Relaxed structures from a DFT study of the gas-phase reaction MoF6 + Si(NH2)4 → Mo(NH2)F5 + SiF(NH2)3; second reactant: a molecular model of an amino group, surface modeled: silicon nitride

They can include metastable forms and fragments. Learned potentials proposed many of the starting structures.

The products' complex (6 F, 8 H, 1 Mo, 4 N and 1 Si atoms, singlet), relaxed in ωB97X-D3(BJ):
20
pbc="F F F"
Mo 2.469 0.585 -1.252
F 2.518 1.553 -2.815
F -1.848 -1.911 0.08
F 2.614 0.124 0.547
F 3.215 -0.95 -1.945
F 1.344 1.903 -0.639
F 4.234 1.124 -1.042
N -0.247 -0.388 1.832
H 0.656 -0.155 1.447
H -0.176 -0.821 2.738
Si -1.656 -0.549 0.918
N -1.505 0.615 -0.362
H -2.265 0.661 -1.029
H -1.228 1.552 -0.097
N 0.922 -0.424 -1.579
H 0.905 -1.373 -1.931
H -0.006 -0.058 -1.278
N -2.995 -0.545 1.96
H -3.136 0.154 2.669
H -3.816 -1.098 1.779

The reactants' complex (6 F, 8 H, 1 Mo, 4 N and 1 Si atoms, singlet), relaxed in ωB97X-D3(BJ):
20
pbc="F F F"
Mo -1.517 -0.267 -1.69
F -3.238 -0.421 -2.32
F -1.34 -1.475 -3.067
F 0.027 0.353 -2.531
F -1.977 1.519 -1.889
F -2.472 -0.456 -0.102
F -0.522 -1.613 -0.86
N -0.359 0.858 -0.131
H 0.086 1.602 -0.663
H -1.08 1.289 0.444
Si 0.868 0.064 0.947
N 2.057 -0.452 -0.151
H 1.806 -0.951 -0.991
H 2.971 -0.714 0.185
N 1.651 1.164 1.979
H 1.253 1.465 2.853
H 2.442 1.714 1.689
N -0.106 -0.898 1.955
H -0.838 -1.467 1.558
H 0.287 -1.315 2.785
